Relaxed structures from a DFT study of S at the asymmetric 52.2° grain boundary (3 -4 0)/(2 -11 10) (Σ75) in CsCl-type RuAl

They can include metastable forms and reference structures, such as a clean host or a free molecule. Learned potentials proposed many of the starting structures, and made any amorphous part.

A form of the boundary (Al153Ru153S8), relaxed in r2SCAN:
314
Lattice="8.9491 0 -0.0071 -2.983 14.9152 -0.0094 -3.382 5.375 31.7698" pbc="T T T"
Ru 1.467 7.433 0.001
Ru -1.492 7.458 0
Ru 4.474 7.457 0.001
Al 0.004 5.357 0.264
Al 2.975 5.357 0.261
Al 5.964 5.357 0.271
Ru 1.491 3.269 0.596
Ru 4.469 3.269 0.595
Ru 7.457 3.272 0.593
Al -0.009 1.193 0.919
Al 2.981 1.191 0.927
Al 5.97 1.195 0.915
Ru -1.499 14.02 1.189
Ru 1.496 14.023 1.185
Ru 4.474 14.019 1.177
Al 0.011 11.946 1.511
Al 2.982 11.938 1.508
Al 5.96 11.939 1.51
Ru -1.483 9.86 1.803
Ru 1.489 9.855 1.805
Ru 4.479 9.856 1.813
Al 0.003 7.749 2.066
Al 2.979 7.756 2.07
Al 5.978 7.751 2.06
Ru 1.493 5.642 2.344
Ru 4.464 5.649 2.33
Ru 7.464 5.636 2.34
Al 0 3.565 2.703
Al 2.981 3.559 2.71
Al 5.953 3.567 2.697
Ru 1.467 1.485 3.021
Ru 4.481 1.483 3.019
Ru 7.454 1.494 3.033
Al -3.024 14.315 3.284
Al -0.007 14.32 3.263
Al 3.013 14.322 3.272
Ru -1.491 12.246 3.594
Ru 4.46 12.245 3.619
Ru 1.507 12.256 3.631
Al 0.015 10.173 3.913
Al 2.967 10.174 3.895
Al 5.991 10.169 3.902
Ru -1.478 8.055 4.128
Ru 1.484 8.054 4.14
Ru 4.498 8.072 4.114
Al 5.968 5.948 4.342
Al 0.016 5.939 4.387
Al 2.967 5.953 4.381
Ru 7.442 3.845 4.796
Ru 1.481 3.858 4.821
Ru 4.471 3.903 4.816
Al 2.962 1.81 5.092
Al -0.033 1.793 5.193
Al 5.985 1.814 5.168
Ru -1.532 14.614 5.338
Ru 1.517 14.617 5.331
Ru 4.441 14.621 5.469
Al 0.012 12.54 5.712
Al 5.947 12.554 5.703
Al 2.986 12.563 5.834
Al 3.015 8.479 6.033
Ru -1.461 10.475 6.02
Ru 4.491 10.525 5.985
Ru 1.492 10.507 6.072
Al 0.004 8.372 6.179
Al 5.998 8.423 6.155
Ru -1.514 6.218 6.396
Ru 4.441 6.256 6.466
Ru 1.551 6.218 6.555
Al -0.052 4.1 6.836
Al 2.953 4.103 6.92
Al 5.967 4.166 6.919
Ru 4.441 2.138 7.21
Al -0.009 14.884 7.156
Ru 1.47 2.04 7.422
Ru 7.4 2.109 7.426
Al -2.957 14.862 7.396
Al 2.839 14.928 7.45
Ru -1.468 12.793 7.817
S 3.063 6.864 8.113
Al 3.054 10.775 8.099
Al 5.975 10.776 8.063
Ru 4.496 12.887 8.068
Ru 1.603 8.578 8.192
Ru 4.456 8.647 8.199
Al 0.053 10.703 8.218
Ru 1.467 12.884 8.229
Al -0.104 6.521 8.262
Al 6.043 6.715 8.264
Ru -1.415 8.669 8.361
Ru 0.678 15.749 9.345
Al 5.423 2.872 9.411
S -0.334 13.752 9.374
S 4.288 15.241 9.371
Ru 2.845 3.456 9.543
Ru 6.964 4.882 9.507
S -1.496 16.526 9.638
Al 0.375 4.144 9.735
Ru 1.812 6.242 9.875
Al 4.351 5.568 10.061
Ru 4.668 10.554 10.313
Ru 5.696 7.756 10.395
Al 3.184 8.467 10.434
Ru 0.658 9.168 10.424
Al -0.823 7.125 10.493
Al -1.778 9.838 10.597
Ru -0.254 11.952 10.645
Al 2.195 11.231 10.717
Ru 3.701 13.293 10.713
Al -2.803 12.575 10.775
Al 1.348 14.013 11.22
Ru -1.244 14.721 11.171
Ru 2.848 16.018 11.232
Al -3.656 15.375 11.473
Ru 0.846 2.523 11.583
Al 0.408 16.822 11.633
Al 7.3 3.243 11.67
Ru 4.865 3.911 11.748
Al 2.34 4.638 11.899
Ru -0.168 5.288 11.999
Al 6.291 5.983 12.144
Ru 3.765 6.738 12.225
Al 1.266 7.421 12.288
Al 5.19 8.914 12.534
Ru -1.253 8.174 12.57
Ru 2.707 9.546 12.599
Al 0.247 10.272 12.726
Ru -2.234 10.969 12.745
Al 4.229 11.638 12.791
Ru 1.778 12.325 12.967
Al -0.701 13.001 13.099
Ru -3.182 13.674 13.154
Al 3.3 14.396 13.241
Ru 0.794 15.102 13.414
Al -1.695 15.794 13.563
Ru -4.164 16.518 13.589
Al 2.315 17.174 13.66
Ru 2.79 2.979 13.808
Al 0.301 3.684 13.952
Ru 6.765 4.35 14.007
Al 4.286 5.044 14.08
Ru 1.795 5.763 14.195
Al -0.695 6.41 14.33
Ru 5.754 7.154 14.399
Al 3.261 7.856 14.494
Ru 0.772 8.54 14.586
Al -1.73 9.285 14.755
Ru 4.741 9.954 14.762
Al 2.26 10.64 14.896
Ru -0.214 11.337 14.988
Al -2.695 12.013 15.092
Ru 3.771 12.716 15.151
Al 1.287 13.406 15.286
Ru -1.207 14.1 15.393
Al -3.689 14.8 15.466
Ru 2.775 15.496 15.539
Al 0.285 16.193 15.691
Ru -2.201 16.897 15.808
Al 4.263 17.59 15.869
Ru 4.76 3.368 15.964
Al 2.274 4.072 16.08
Ru -0.216 4.769 16.232
Al 6.248 5.466 16.306
Ru 3.766 6.165 16.378
Al 1.272 6.859 16.485
Ru -1.212 7.549 16.621
Al 5.254 8.252 16.679
Ru 2.773 8.928 16.783
Al 0.299 9.625 16.876
Ru -2.182 10.312 17.009
Al 4.289 10.981 17.016
Ru 1.787 11.725 17.185
Al -0.702 12.409 17.277
Ru -3.195 13.111 17.372
Al 3.254 13.855 17.441
Ru 0.764 14.502 17.576
Al -1.727 15.221 17.691
Ru -4.206 15.916 17.765
Al 2.258 16.582 17.819
Ru -0.231 17.286 17.963
Al 0.244 3.091 18.111
Ru 6.723 3.747 18.183
Al 4.254 4.472 18.208
Ru 1.765 5.163 18.357
Al -0.741 5.869 18.53
Ru 5.741 6.591 18.617
Al 3.26 7.264 18.672
Ru 0.781 7.94 18.805
Al -1.67 8.627 18.981
Ru 4.793 9.297 19.027
Al 2.312 9.993 19.045
Ru -0.148 10.719 19.173
Al -2.631 11.351 19.237
Ru 3.812 12.091 19.201
Al 1.293 12.844 19.483
Ru -1.206 13.527 19.546
Al -3.732 14.283 19.628
Ru 2.727 14.977 19.772
Al 0.219 15.628 19.873
Ru -2.306 16.354 20.023
Al 2.151 3.443 20.138
Al -4.741 17.022 20.101
Ru 1.713 17.742 20.188
Al 6.215 4.891 20.298
Ru -0.289 4.247 20.539
Ru 3.803 5.544 20.601
Al 1.211 6.252 20.551
Al 5.362 7.691 20.996
Ru -1.142 6.972 21.058
Ru 2.813 8.313 21.126
Al 0.364 9.034 21.054
Al 4.337 10.427 21.175
Ru 1.901 11.097 21.348
Al -0.625 11.798 21.338
Al 3.382 13.14 21.279
Ru -3.137 12.509 21.376
Ru -2.109 9.711 21.458
Al -1.792 14.697 21.71
Ru 0.747 14.024 21.896
Al 2.184 16.121 22.037
S 1.072 18.654 22.124
Ru -0.286 16.809 22.228
Ru -4.405 15.383 22.265
Ru 1.881 4.516 22.427
S -1.729 5.024 22.4
S 2.893 6.514 22.397
Al -2.864 17.393 22.36
Ru 3.974 11.596 23.41
Ru 1.092 7.381 23.542
Al -3.484 13.551 23.507
Al 2.663 13.744 23.51
Al 2.506 9.562 23.554
Ru -1.897 11.618 23.573
Ru 0.956 11.688 23.579
Ru -1.937 7.378 23.703
Al -3.416 9.489 23.708
Al -0.495 9.49 23.672
S -0.504 13.402 23.658
Ru 4.027 7.472 23.954
Al -0.28 5.337 24.321
Ru -4.841 18.157 24.345
Ru 1.089 18.225 24.349
Al 5.516 5.403 24.376
Al 2.568 5.381 24.615
Ru -1.882 18.128 24.561
Al -3.408 16.099 24.852
Al -0.394 16.163 24.851
Al 2.611 16.165 24.935
Ru 1.008 14.047 25.217
Ru -1.882 14.009 25.305
Ru 4.073 14.047 25.375
Al -3.439 11.842 25.617
Al 2.555 11.894 25.593
Ru 1.067 9.758 25.699
Al -0.456 11.786 25.739
Ru -1.932 9.74 25.786
Ru 4.02 9.79 25.751
Al -0.427 7.702 25.937
Al -3.388 7.711 26.068
Al 2.547 7.725 26.059
Ru -1.882 5.644 26.302
Ru 1.042 5.648 26.44
Ru 4.091 5.651 26.433
Al -3.426 18.451 26.603
Al 2.592 18.473 26.579
Al -0.403 18.455 26.68
Ru 1.078 16.407 26.95
Ru -4.883 16.421 26.975
Ru -1.912 16.362 26.955
Al -3.409 14.317 27.429
Al -0.408 14.312 27.39
Al 2.543 14.326 27.384
Ru 1.075 12.211 27.632
Ru 4.037 12.21 27.644
Ru -1.939 12.193 27.657
Al -3.432 10.096 27.87
Al -0.408 10.091 27.876
Al 2.544 10.092 27.858
Ru 1.052 8.009 28.141
Ru -1.901 8.021 28.153
Ru 4.05 8.019 28.178
Al -0.454 5.943 28.499
Al 2.566 5.945 28.508
Al 5.583 5.95 28.487
Ru -4.895 18.771 28.738
Ru -1.922 18.782 28.752
Ru 1.092 18.781 28.75
Al -3.394 16.698 29.074
Al -0.422 16.706 29.062
Al 2.559 16.7 29.068
Ru -4.905 14.629 29.431
Ru -1.905 14.616 29.441
Ru 1.066 14.623 29.427
Al -3.419 12.514 29.711
Al -0.42 12.509 29.701
Al 2.556 12.516 29.705
Ru -1.92 10.409 29.959
Ru 1.07 10.411 29.966
Ru 4.042 10.406 29.968
Al -3.401 8.326 30.261
Al -0.423 8.327 30.263
Al 2.548 8.32 30.26
Ru -1.915 6.246 30.594
Ru 1.063 6.242 30.586
Ru 4.058 6.245 30.582
Al -0.422 19.074 30.845
Al -3.411 19.07 30.857
Al 2.568 19.072 30.852
Ru -4.898 16.993 31.178
Ru -1.911 16.996 31.176
Ru 1.068 16.997 31.175
Al -3.405 14.908 31.5
Al -0.416 14.908 31.51
Al 2.555 14.908 31.507

A form of the boundary (Al153Ru153S8), relaxed in r2SCAN:
314
Lattice="8.9491 0 -0.008 -2.983 14.9152 0.009 -3.4005 5.4694 31.7792" pbc="T T T"
Ru 4.475 7.458 0.002
Al 0.004 5.357 0.268
Al 2.975 5.357 0.265
Al 5.964 5.357 0.275
Ru 1.491 3.268 0.598
Ru 4.47 3.268 0.598
Ru 7.458 3.271 0.595
Al -0.009 1.192 0.919
Al 2.981 1.191 0.927
Al 5.971 1.195 0.914
Ru -1.497 14.021 1.192
Ru 1.496 14.024 1.186
Ru 4.473 14.019 1.178
Al 0.012 11.946 1.509
Al 2.979 11.938 1.506
Al 5.96 11.94 1.508
Ru -1.483 9.861 1.798
Ru 1.488 9.854 1.801
Ru 4.478 9.856 1.809
Al 0.001 7.75 2.065
Al 2.978 7.755 2.069
Al 5.979 7.752 2.06
Ru 1.491 5.642 2.347
Ru 4.464 5.649 2.332
Ru 7.463 5.637 2.342
Al -0.002 3.565 2.706
Al 2.98 3.559 2.712
Al 5.956 3.567 2.699
Ru 1.467 1.485 3.022
Ru 4.483 1.484 3.019
Ru 7.455 1.492 3.035
Al -3.021 14.315 3.286
Al -0.002 14.323 3.273
Al 3.009 14.323 3.275
Ru -1.488 12.249 3.591
Ru 4.459 12.245 3.612
Ru 1.505 12.258 3.63
Al 0.014 10.173 3.905
Al 2.965 10.174 3.888
Al 5.992 10.169 3.894
Ru -1.479 8.056 4.127
Ru 1.482 8.053 4.137
Ru 4.495 8.07 4.111
Al 5.967 5.949 4.345
Al 0.012 5.938 4.39
Al 2.966 5.952 4.384
Ru 7.441 3.844 4.805
Ru 1.481 3.857 4.823
Ru 4.474 3.902 4.816
Al 2.966 1.81 5.091
Al -0.033 1.794 5.197
Al 5.987 1.813 5.171
Ru -1.533 14.619 5.346
Ru 1.527 14.62 5.348
Ru 4.441 14.619 5.465
Al 0.01 12.551 5.717
Al 5.95 12.551 5.693
Al 2.99 12.558 5.829
Al 3.005 8.478 6.03
Ru -1.457 10.481 6.013
Ru 4.489 10.513 5.965
Al 5.998 8.426 6.15
Ru 1.487 10.511 6.064
Al 0.002 8.372 6.174
Ru -1.518 6.222 6.4
Ru 4.436 6.26 6.471
Ru 1.545 6.216 6.556
Al -0.052 4.099 6.841
Al 2.958 4.102 6.911
Al 5.964 4.173 6.921
Ru 4.448 2.139 7.212
Al -0.007 14.892 7.161
Ru 1.472 2.044 7.425
Al -2.98 14.858 7.398
Ru 7.388 2.104 7.466
Al 2.886 14.892 7.481
Ru -1.486 12.806 7.834
Al 5.981 10.755 8.049
Ru 4.53 12.814 8.046
S 3.051 6.875 8.113
Al 3.04 10.769 8.089
Ru 1.586 8.584 8.191
Ru 4.446 8.656 8.189
Al 0.052 10.726 8.213
Ru 1.463 12.907 8.226
Al -0.111 6.525 8.265
Al 6.039 6.738 8.266
Ru -1.41 8.685 8.359
Ru 0.658 15.789 9.346
Al 5.402 2.915 9.43
S -0.338 13.785 9.378
Ru 2.83 3.502 9.548
Ru 6.954 4.918 9.516
S 4.175 15.585 9.473
S -1.505 16.569 9.647
Al 0.363 4.195 9.756
Ru 1.802 6.284 9.888
Al 4.338 5.63 10.071
Ru 4.657 10.613 10.297
Ru 5.69 7.81 10.391
Al 3.177 8.526 10.428
Ru 0.661 9.237 10.422
Al -0.82 7.187 10.49
Al -1.784 9.891 10.585
Ru -0.26 11.998 10.65
Ru 3.71 13.45 10.593
Al 2.209 11.328 10.693
Al -2.828 12.643 10.717
Al 1.339 14.079 11.225
Ru -1.257 14.77 11.172
Ru 2.8 16.108 11.299
Al -3.665 15.441 11.48
Ru 0.839 2.582 11.593
Al 0.383 16.883 11.641
Al 7.287 3.318 11.697
Ru 4.848 3.978 11.757
Al 2.33 4.699 11.91
Ru -0.177 5.355 12.008
Al 6.281 6.048 12.146
Ru 3.754 6.805 12.231
Al 1.259 7.492 12.293
Al 5.182 8.982 12.528
Ru -1.262 8.239 12.566
Ru 2.701 9.623 12.586
Al 0.238 10.335 12.727
Ru -2.248 11.04 12.728
Al 4.222 11.709 12.759
Ru 1.775 12.39 12.955
Al -0.708 13.062 13.101
Ru -3.192 13.733 13.144
Al 3.29 14.459 13.249
Ru 0.783 15.164 13.421
Al -1.706 15.85 13.564
Ru -4.179 16.582 13.595
Al 2.292 17.248 13.684
Ru 2.774 3.045 13.816
Al 0.288 3.751 13.956
Ru 6.751 4.422 14.016
Al 4.272 5.112 14.085
Ru 1.784 5.834 14.201
Al -0.709 6.484 14.336
Ru 5.742 7.226 14.398
Al 3.247 7.932 14.493
Ru 0.759 8.609 14.591
Al -1.741 9.354 14.75
Ru 4.731 10.022 14.761
Al 2.25 10.702 14.893
Ru -0.223 11.401 14.986
Al -2.704 12.074 15.09
Ru 3.761 12.774 15.142
Al 1.277 13.468 15.285
Ru -1.221 14.16 15.397
Al -3.7 14.856 15.462
Ru 2.767 15.56 15.546
Al 0.275 16.257 15.693
Ru -2.212 16.959 15.804
Al 7.235 2.741 15.879
Ru 4.749 3.439 15.97
Al 2.262 4.141 16.081
Ru -0.23 4.839 16.228
Al 6.237 5.542 16.312
Ru 3.758 6.238 16.376
Al 1.261 6.93 16.489
Ru -1.224 7.624 16.632
Al 5.241 8.324 16.684
Ru 2.76 8.997 16.788
Al 0.287 9.696 16.881
Ru -2.193 10.376 17.013
Al 4.279 11.044 17.023
Ru 1.778 11.79 17.183
Al -0.71 12.466 17.281
Ru -3.205 13.172 17.375
Al 3.246 13.914 17.438
Ru 0.753 14.564 17.573
Al -1.735 15.286 17.689
Ru -4.214 15.976 17.757
Al 2.25 16.648 17.818
Ru -0.237 17.354 17.958
Al 0.245 3.15 18.09
Ru 6.716 3.816 18.179
Al 4.243 4.548 18.21
Ru 1.755 5.235 18.353
Al -0.753 5.939 18.524
Ru 5.73 6.665 18.63
Al 3.246 7.336 18.673
Ru 0.762 8.008 18.819
Al -1.685 8.689 19.015
Ru 4.785 9.358 19.046
Al 2.299 10.063 19.046
Ru -0.163 10.776 19.188
Al -2.645 11.416 19.246
Ru 3.799 12.159 19.208
Al 1.279 12.906 19.481
Ru -1.217 13.593 19.543
Al -3.744 14.35 19.628
Ru 2.714 15.043 19.765
Al 0.207 15.699 19.863
Ru -2.311 16.42 20.017
Al 2.154 3.515 20.133
Al -4.75 17.08 20.077
Ru 1.699 17.816 20.18
Al 6.203 4.957 20.294
Ru -0.263 4.291 20.474
Al 1.198 6.319 20.549
Ru 3.794 5.628 20.602
Al 5.365 7.755 21.057
Ru 2.797 8.4 21.124
Al 0.328 9.07 21.081
Ru -1.172 6.948 21.181
Al 4.321 10.507 21.189
Al -0.639 11.872 21.346
Al 3.357 13.211 21.284
Ru 1.877 11.161 21.352
Ru -3.153 12.588 21.383
Ru -2.12 9.785 21.477
Al -1.801 14.769 21.703
Ru 0.735 14.115 21.886
Al 2.174 16.203 22.018
S 4.042 3.829 22.127
Ru -0.293 16.896 22.226
S -1.638 4.813 22.3
Ru -4.417 15.48 22.258
Al -2.865 17.484 22.344
Ru 1.879 4.609 22.427
S 2.875 6.613 22.396
Ru 3.947 11.714 23.415
Ru 1.074 7.491 23.548
Al -3.502 13.66 23.508
Al 2.649 13.873 23.509
Al 2.486 9.672 23.56
Ru -1.909 11.742 23.585
Ru 0.951 11.814 23.582
Ru -1.992 7.584 23.728
Al -3.444 9.643 23.725
Al -0.502 9.629 23.685
S -0.514 13.523 23.661
Ru 4.023 7.592 23.939
Al -0.349 5.506 24.293
Ru -4.851 18.294 24.308
Ru 1.065 18.355 24.349
Al 5.517 5.54 24.376
Al 2.545 5.506 24.613
Ru -1.911 18.259 24.562
Al -3.427 16.225 24.852
Al -0.42 16.296 24.863
Al 2.589 16.299 24.933
Ru 0.992 14.182 25.217
Ru -1.899 14.138 25.303
Ru 4.055 14.176 25.374
Al -3.461 11.972 25.624
Al 2.536 12.026 25.6
Ru 1.05 9.887 25.71
Al -0.468 11.92 25.744
Ru -1.952 9.885 25.809
Ru 3.994 9.917 25.761
Al -0.452 7.84 25.945
Al -3.413 7.847 26.081
Al 2.527 7.847 26.057
Ru -1.904 5.779 26.309
Ru 1.01 5.778 26.425
Ru 4.071 5.779 26.428
Al -3.45 18.585 26.602
Al 2.57 18.604 26.577
Al -0.429 18.588 26.683
Ru -1.937 16.496 26.958
Ru 1.057 16.541 26.951
Ru -4.904 16.555 26.969
Al -3.429 14.449 27.428
Al -0.429 14.446 27.39
Al 2.525 14.46 27.384
Ru 1.055 12.345 27.637
Ru 4.016 12.342 27.646
Ru -1.957 12.328 27.663
Al -3.455 10.23 27.88
Al -0.428 10.224 27.885
Al 2.523 10.226 27.869
Ru 1.032 8.141 28.143
Ru 4.025 8.149 28.182
Ru -1.922 8.153 28.162
Al -0.472 6.075 28.499
Al 2.539 6.075 28.501
Al 5.559 6.083 28.487
Ru -4.917 18.906 28.739
Ru -1.946 18.914 28.754
Ru 1.07 18.913 28.752
Al -3.419 16.831 29.074
Al -0.443 16.839 29.062
Al 2.539 16.833 29.067
Ru -1.927 14.749 29.441
Ru -4.926 14.761 29.432
Ru 1.046 14.757 29.427
Al -3.441 12.646 29.714
Al -0.441 12.644 29.705
Al 2.536 12.649 29.709
Ru -1.941 10.542 29.965
Ru 1.049 10.544 29.973
Ru 4.02 10.537 29.976
Al -3.423 8.458 30.266
Al -0.442 8.46 30.268
Al 2.525 8.452 30.265
Ru -1.936 6.379 30.596
Ru 1.041 6.374 30.587
Ru 4.035 6.377 30.582
Al -0.444 19.207 30.846
Al -3.434 19.203 30.859
Al 2.547 19.206 30.855
Ru -4.92 17.127 31.179
Ru -1.933 17.13 31.176
Ru 1.047 17.13 31.176
Al -3.427 15.041 31.499
Al -0.438 15.041 31.509
Al 2.533 15.041 31.506
Ru -4.892 12.927 31.779
Ru -1.937 12.941 31.772

A form of the boundary (Al151Ru151S8), relaxed in r2SCAN:
310
Lattice="8.9491 0 -0.0071 -2.983 14.9152 0.0128 -0.6913 2.0497 31.5022" pbc="T T T"
Ru -1.491 7.458 0.013
Ru 1.496 7.456 0.013
Al 0.004 5.367 0.313
Al 2.991 5.363 0.298
Al 5.951 5.367 0.307
Ru 1.494 3.285 0.623
Ru 4.471 3.278 0.624
Ru 7.455 3.287 0.628
Al 0.006 1.202 0.923
Al 2.971 1.188 0.911
Al 5.965 1.192 0.91
Ru -1.505 14.01 1.183
Ru 1.495 14.014 1.193
Ru 4.48 14.018 1.184
Al -0.002 11.93 1.489
Al 2.988 11.929 1.488
Al 5.967 11.922 1.487
Ru -1.495 9.841 1.786
Ru 1.498 9.848 1.8
Ru 4.479 9.843 1.8
Al 5.945 7.74 2.047
Al 0.008 7.745 2.065
Al 3 7.753 2.063
Ru 1.515 5.663 2.39
Ru 4.463 5.655 2.421
Ru 7.446 5.651 2.393
Al 0.022 3.595 2.745
Al 5.95 3.587 2.741
Al 2.969 3.587 2.754
Ru 1.485 1.506 3.023
Ru 4.456 1.501 2.99
Ru 7.463 1.516 2.997
Al -0.033 14.31 3.242
Al 3.011 14.326 3.261
Al 5.958 14.321 3.265
Ru -1.496 12.224 3.591
Ru 1.5 12.227 3.583
Ru 4.479 12.231 3.579
Al -0.021 10.15 3.861
Al 3.025 10.161 3.917
Al 5.966 10.156 3.91
Ru -1.527 8.018 4.09
Ru 4.482 8.024 4.148
Ru 1.529 8.057 4.123
Al 0.04 5.958 4.42
Al 5.947 5.948 4.521
Al 2.959 5.968 4.552
Ru 7.456 3.908 4.827
Ru 1.495 3.921 4.912
Ru 4.449 3.914 4.869
Al 5.94 1.811 5.035
Al -0.001 1.849 5.129
Al 2.973 1.837 5.108
Ru 1.46 14.611 5.264
Ru -1.521 14.631 5.359
Ru 4.499 14.656 5.371
Al 3.01 12.521 5.649
Al 5.948 12.522 5.642
Al 0.004 12.531 5.668
Al -0.019 8.354 5.923
Ru 1.46 10.446 5.984
Al 3.015 8.395 6.108
Al 5.964 8.353 6.111
Ru -1.466 10.416 6.069
Ru 4.518 10.428 6.073
Ru 7.512 6.291 6.602
Ru 1.425 6.349 6.745
Ru 4.507 6.327 6.808
Al 5.963 4.154 6.875
Al -0.071 4.17 6.972
Al 2.975 4.271 7.056
Ru 7.369 2.104 7.234
Ru 4.478 2.158 7.249
Al 2.856 14.915 7.193
Al -0.002 14.997 7.232
Ru 1.506 2.194 7.354
Al -2.91 15.017 7.437
Ru -1.496 12.822 7.809
Ru 1.474 12.839 7.83
Ru 4.484 12.976 7.794
Al 3.012 10.827 8.015
Al 0.127 10.772 8.145
S 6.196 6.451 8.302
Ru -0.278 8.389 8.282
Al 6.357 9.841 8.255
S 1.948 7.798 8.379
Ru 4.101 8.574 8.439
S 5.85 12.088 9.273
Ru -0.344 1.981 9.437
Ru 7.482 4.813 9.374
S -0.001 13.499 9.373
Al 4.119 14.869 9.407
Ru 1.51 15.335 9.353
Al 6.049 2.602 9.503
Ru 3.574 3.279 9.48
Al 2.066 1.257 9.575
Al 1.161 4.015 9.65
Ru 2.675 6.15 9.689
Al 4.998 5.326 10.086
Ru 6.541 7.616 10.108
Al 0.084 6.772 10.216
Ru 1.712 8.893 10.354
Al -0.801 9.603 10.592
Ru 5.577 10.272 10.622
Al 4.127 8.159 10.746
Ru 0.676 11.736 10.653
Al 3.109 10.927 10.913
Ru 4.666 12.983 10.989
Al -1.77 12.362 11.232
Al 2.222 13.762 11.303
Ru -0.334 14.43 11.343
Al -2.852 15.166 11.398
Ru 6.596 0.96 11.504
Al 4.102 1.67 11.588
Ru 1.612 2.337 11.692
Al 8.089 3.054 11.709
Ru 5.618 3.704 11.792
Al 3.107 4.39 11.916
Ru 0.64 5.106 11.918
Al 7.098 5.813 12.066
Ru 4.613 6.444 12.294
Al 2.103 7.192 12.292
Ru -0.37 7.902 12.411
Al 6.109 8.587 12.622
Ru 3.604 9.301 12.773
Al 1.121 9.985 12.762
Ru -1.336 10.658 12.871
Al 5.125 11.373 13.018
Ru 2.637 12.07 13.093
Al 0.167 12.744 13.209
Ru -2.351 13.495 13.309
Al 4.127 14.151 13.376
Ru 1.636 14.871 13.505
Al -0.866 15.589 13.621
Ru -0.364 1.347 13.66
Al 6.102 2.055 13.774
Ru 3.621 2.738 13.853
Al 1.129 3.447 13.942
Ru 7.606 4.135 13.997
Al 5.122 4.784 14.158
Ru 2.622 5.52 14.193
Al 0.141 6.198 14.292
Ru 6.605 6.885 14.43
Al 4.124 7.594 14.599
Ru 1.626 8.284 14.626
Al -0.856 8.981 14.764
Ru 5.613 9.698 14.893
Al 3.11 10.396 15.031
Ru 0.63 11.078 15.069
Al -1.851 11.783 15.185
Ru 4.613 12.467 15.291
Al 2.125 13.151 15.389
Ru -0.365 13.864 15.467
Al -2.844 14.556 15.589
Al 4.116 1.036 15.743
Ru 3.623 15.241 15.651
Ru 1.651 1.724 15.857
Al 8.119 2.409 15.919
Ru 5.639 3.101 16.041
Al 3.149 3.814 16.118
Ru 0.661 4.498 16.217
Al 7.125 5.182 16.323
Ru 4.645 5.887 16.439
Al 2.165 6.569 16.477
Ru -0.338 7.267 16.615
Al 6.131 7.983 16.743
Ru 3.649 8.681 16.882
Al 1.151 9.371 16.909
Ru -1.33 10.08 17.078
Al 5.134 10.767 17.216
Ru 2.653 11.445 17.314
Al 0.153 12.181 17.35
Ru -2.331 12.83 17.511
Al 4.146 13.518 17.566
Ru 1.654 14.227 17.655
Al -0.827 14.91 17.734
Ru 5.639 15.618 17.848
Al 6.141 1.376 17.887
Ru 3.639 2.094 18.003
Al 1.148 2.814 18.132
Ru 7.626 3.47 18.199
Al 5.108 4.221 18.298
Ru 2.638 4.895 18.415
Al 0.15 5.592 18.49
Ru 6.611 6.307 18.637
Al 4.154 6.98 18.746
Ru 1.671 7.664 18.735
Al -0.834 8.378 18.886
Ru 5.645 9.063 19.097
Al 3.172 9.772 19.216
Ru 0.662 10.521 19.214
Al -1.823 11.152 19.441
Ru 4.634 11.859 19.59
Al 2.168 12.575 19.591
Ru -0.343 13.261 19.716
Al -2.814 13.911 19.799
Ru 3.663 14.628 19.815
Al 1.173 15.295 19.92
Ru -1.321 16.005 20.003
Al 8.127 1.799 20.11
Ru 5.608 2.535 20.165
Al 3.053 3.203 20.205
Al 7.045 4.603 20.276
Ru 0.609 3.982 20.519
Al 2.166 6.038 20.595
Al 1.148 8.806 20.762
Ru 4.598 5.229 20.855
Ru -0.302 6.693 20.886
Al 6.076 7.362 20.916
Ru 3.563 8.072 21.154
Al 5.191 10.193 21.292
Ru -1.266 9.349 21.4
Al 0.277 11.639 21.422
Ru 2.599 10.815 21.819
Al 4.114 12.95 21.857
Al 3.208 15.708 21.933
Ru 1.701 13.686 22.028
Al -0.774 14.362 22.005
Al 1.156 2.096 22.101
S 5.276 3.466 22.135
Ru -2.208 12.152 22.134
Ru 5.619 14.983 22.07
Ru 3.765 1.63 22.155
S -0.576 4.877 22.235
Ru 1.174 8.391 23.069
S 3.327 9.167 23.128
Ru 5.552 8.576 23.226
S -0.921 10.514 23.205
Al -1.082 7.124 23.253
Al 5.147 6.193 23.362
Al 2.263 6.138 23.493
Ru 0.79 3.989 23.714
Ru 3.801 4.125 23.678
Ru 6.771 4.143 23.699
Al 8.184 1.948 24.071
Ru 3.768 14.771 24.154
Al 5.277 1.968 24.276
Al 2.419 2.05 24.315
Ru 0.797 14.807 24.259
Ru -2.094 14.861 24.274
Al 2.3 12.694 24.452
Al 5.346 12.795 24.536
Al -0.688 12.811 24.633
Ru 0.768 10.638 24.7
Ru 3.849 10.616 24.762
Ru -2.237 10.674 24.906
Ru 0.756 6.537 25.434
Ru 6.74 6.549 25.438
Al -0.689 8.612 25.397
Al 2.26 8.57 25.4
Ru 3.815 6.519 25.523
Al 5.294 8.611 25.585
Al 5.271 4.434 25.84
Al -0.673 4.443 25.866
Al 2.265 4.444 25.859
Ru 0.776 2.309 26.137
Ru 6.796 2.334 26.149
Ru 3.815 2.354 26.244
Al 2.302 15.127 26.4
Al 5.276 15.116 26.378
Al -0.666 15.154 26.473
Ru 3.78 13.044 26.596
Ru 0.826 13.051 26.639
Ru -2.181 13.057 26.681
Al -0.672 11.017 26.987
Al 2.316 10.997 26.956
Al 5.234 11.007 27.088
Ru 0.793 8.941 27.36
Ru 3.746 8.908 27.384
Ru 6.802 8.947 27.418
Al -0.691 6.809 27.598
Al 2.25 6.804 27.591
Al 5.296 6.815 27.647
Ru 0.796 4.734 27.929
Ru 3.775 4.738 27.925
Ru 6.77 4.741 27.917
Al -0.683 2.644 28.243
Al 2.264 2.639 28.247
Al 5.308 2.655 28.265
Ru -2.189 15.449 28.511
Ru 0.818 15.464 28.518
Ru 3.79 15.459 28.485
Al -0.675 13.378 28.767
Al 2.306 13.378 28.754
Al 5.253 13.37 28.762
Ru -2.171 11.314 29.114
Ru 0.812 11.31 29.087
Ru 3.76 11.302 29.118
Al 2.275 9.212 29.445
Al 5.267 9.22 29.443
Al -0.67 9.225 29.461
Ru 0.796 7.122 29.708
Ru 3.776 7.117 29.708
Ru 6.77 7.124 29.722
Al -0.692 5.043 30.021
Al 2.287 5.036 30.02
Al 5.277 5.035 30.019
Ru 0.794 2.947 30.324
Ru 3.779 2.951 30.315
Ru 6.779 2.955 30.324
Al -0.691 15.773 30.598
Al 2.303 15.777 30.597
Al 5.269 15.763 30.585
Ru -2.18 13.678 30.88
Ru 0.804 13.687 30.884
Ru 3.78 13.68 30.885
Al -0.677 11.598 31.201
Al 2.284 11.601 31.21
Al 5.271 11.598 31.195
Ru 3.779 9.508 31.495
